Relaxed surfaces of ReOsRu (P21/m)

Miller indices refer to the conventional cell with roughly a = 8.2 Å, b = 4.3 Å, c = 4.7 Å, beta = 90.0°. A slab's termination, or an adsorbate's site, needn't be the most stable one. Unless it was free, the lattice is the bulk crystal's, which may come from another functional.

A (010) slab (12 Os, 12 Re and 12 Ru atoms), relaxed in r2SCAN:
36
Lattice="4.7406 0 0 0.004 8.2153 0 0 0 25.3297" pbc="T T F"
Re 3.95 0.005 7.348
Ru 1.556 1.38 7.31
Os 3.959 2.742 7.339
Ru 1.564 4.1 7.319
Os 1.56 6.845 7.335
Re 3.947 5.467 7.366
Os 3.187 1.376 9.389
Re 0.785 2.745 9.391
Ru 3.174 4.109 9.408
Os 0.779 5.48 9.391
Ru 3.183 6.84 9.405
Re 0.794 8.211 9.392
Re 3.944 0.008 11.61
Ru 1.575 1.383 11.575
Os 3.959 2.738 11.591
Ru 1.577 4.106 11.562
Re 3.954 5.465 11.601
Os 1.562 6.837 11.581
Os 3.183 1.378 13.748
Re 0.79 2.75 13.729
Os 0.786 5.477 13.739
Re 0.801 8.207 13.72
Ru 3.167 4.109 13.768
Ru 3.169 6.833 13.755
Re 3.951 0.004 15.938
Ru 1.562 1.375 15.925
Os 3.966 2.736 15.938
Ru 1.571 4.106 15.922
Re 3.959 5.471 15.939
Os 1.558 6.84 15.941
Os 3.185 1.37 17.994
Re 0.798 2.748 17.964
Ru 3.18 4.115 18.011
Os 0.786 5.473 17.991
Ru 3.189 6.835 18.02
Re 0.794 8.21 17.982

A (001) slab (12 Os, 12 Re and 12 Ru atoms), relaxed in r2SCAN:
36
Lattice="4.3239 0 0 0 8.2153 0 0 0 27.1468" pbc="T T F"
Ru 1.081 1.369 7.332
Ru 1.081 4.106 7.346
Os 1.081 6.828 7.385
Re 3.243 2.743 8.07
Os 3.243 5.485 8.054
Re 3.243 8.193 8.056
Re 1.081 0.011 9.614
Os 1.081 2.726 9.592
Re 1.081 5.457 9.606
Os 3.243 1.373 10.369
Ru 3.243 4.101 10.383
Ru 3.243 6.833 10.383
Ru 1.081 1.377 12.003
Ru 1.081 4.099 12.009
Os 1.081 6.833 12.026
Re 3.243 2.745 12.792
Os 3.243 5.474 12.8
Re 3.243 8.202 12.786
Os 1.081 2.732 14.347
Re 1.081 0.004 14.361
Re 1.081 5.461 14.355
Os 3.243 1.373 15.121
Ru 3.243 4.107 15.138
Ru 3.243 6.829 15.144
Ru 1.081 1.373 16.763
Ru 1.081 4.105 16.764
Os 1.081 6.833 16.778
Re 3.243 2.749 17.54
Re 3.243 8.195 17.533
Os 3.243 5.48 17.554
Re 1.081 0.013 19.091
Os 1.081 2.721 19.093
Re 1.081 5.463 19.076
Os 3.243 1.378 19.762
Ru 3.243 4.1 19.801
Ru 3.243 6.837 19.815

A (30-1) slab (20 Os, 20 Re and 20 Ru atoms), relaxed in r2SCAN:
60
Lattice="4.3239 0 0 0 16.4277 0 0 0 24.8216" pbc="T T F"
Ru 3.243 8.92 7.344
Re 3.243 0.725 7.397
Os 3.243 3.46 7.398
Re 3.243 6.14 7.422
Os 3.243 11.625 7.382
Ru 3.243 14.359 7.35
Ru 1.081 2.015 8.074
Os 1.081 4.782 8.078
Ru 1.081 7.487 8.078
Re 1.081 10.273 8.09
Os 1.081 12.974 8.063
Re 1.081 15.747 8.102
Re 3.243 2.05 9.644
Os 3.243 7.517 9.63
Ru 3.243 10.267 9.621
Re 3.243 12.995 9.612
Os 3.243 15.774 9.631
Ru 3.243 4.823 9.657
Os 1.081 0.695 10.407
Ru 1.081 3.411 10.445
Re 1.081 6.161 10.409
Os 1.081 8.862 10.43
Re 1.081 11.636 10.431
Ru 1.081 14.376 10.434
Ru 3.243 0.7 12.014
Os 3.243 3.418 12.043
Ru 3.243 6.168 12.016
Re 3.243 8.904 12.01
Os 3.243 11.669 12.014
Re 3.243 14.379 12.028
Re 1.081 2.055 12.794
Os 1.081 4.765 12.808
Re 1.081 7.531 12.811
Ru 1.081 10.266 12.806
Os 1.081 13.017 12.779
Ru 1.081 15.735 12.807
Ru 3.243 2.058 14.388
Re 3.243 4.799 14.39
Os 3.243 7.572 14.391
Re 3.243 10.273 14.412
Ru 3.243 13.024 14.376
Os 3.243 15.74 14.414
Os 1.081 0.66 15.191
Re 1.081 3.439 15.209
Ru 1.081 6.168 15.2
Os 1.081 8.917 15.192
Ru 1.081 11.612 15.165
Re 1.081 14.384 15.177
Re 3.243 0.687 16.719
Re 3.243 6.162 16.732
Ru 3.243 8.947 16.744
Os 3.243 11.652 16.743
Ru 3.243 14.419 16.747
Os 3.243 3.461 16.759
Os 1.081 4.809 17.44
Re 1.081 10.294 17.4
Os 1.081 12.975 17.424
Re 1.081 15.709 17.425
Ru 1.081 2.075 17.471
Ru 1.081 7.514 17.478

A (012) slab (20 Os, 20 Re and 20 Ru atoms), relaxed in r2SCAN:
60
Lattice="8.2153 0 0 -0.0023 9.8619 0 0 0 23.2211" pbc="T T F"
Ru 1.35 2.106 7.341
Ru 4.119 2.123 7.357
Os 6.857 2.13 7.376
Re 0.017 7.026 7.377
Os 2.735 6.999 7.394
Re 5.467 6.996 7.406
Os 5.483 4.349 7.687
Re 2.765 4.392 7.687
Re 8.193 4.382 7.702
Os 1.39 9.226 7.697
Ru 4.101 9.23 7.669
Ru 6.842 9.23 7.655
Re 0.011 0.965 9.325
Os 2.744 0.961 9.332
Re 5.468 0.959 9.327
Ru 1.379 5.864 9.378
Ru 4.114 5.864 9.38
Os 6.838 5.87 9.356
Os 1.38 3.204 9.68
Ru 4.107 3.212 9.681
Ru 6.843 3.214 9.694
Re 2.753 8.15 9.674
Os 5.482 8.149 9.659
Re 8.207 8.136 9.674
Ru 1.38 9.674 11.417
Ru 4.112 9.676 11.406
Os 6.836 9.689 11.394
Os 2.74 4.734 11.467
Re 5.467 4.744 11.466
Re 0.01 4.752 11.463
Re 2.753 2.073 11.755
Os 5.479 2.083 11.754
Re 8.21 2.065 11.758
Os 1.382 6.99 11.827
Ru 4.106 7.003 11.815
Ru 6.838 7.005 11.804
Ru 1.377 3.603 13.527
Ru 4.113 3.605 13.54
Os 6.84 3.613 13.541
Re 0.01 8.543 13.547
Re 5.465 8.529 13.547
Os 2.736 8.529 13.562
Ru 4.106 0.953 13.842
Ru 6.841 0.953 13.843
Os 1.382 0.947 13.865
Re 2.752 5.858 13.894
Os 5.476 5.856 13.889
Re 8.209 5.852 13.896
Re 0.027 2.435 15.519
Re 5.455 2.425 15.534
Os 2.737 2.468 15.534
Os 6.827 7.453 15.525
Ru 1.376 7.449 15.566
Ru 4.117 7.448 15.552
Os 1.363 4.687 15.845
Re 2.75 9.682 15.815
Os 5.483 9.68 15.827
Re 8.2 9.653 15.844
Ru 4.101 4.694 15.864
Ru 6.87 4.711 15.88
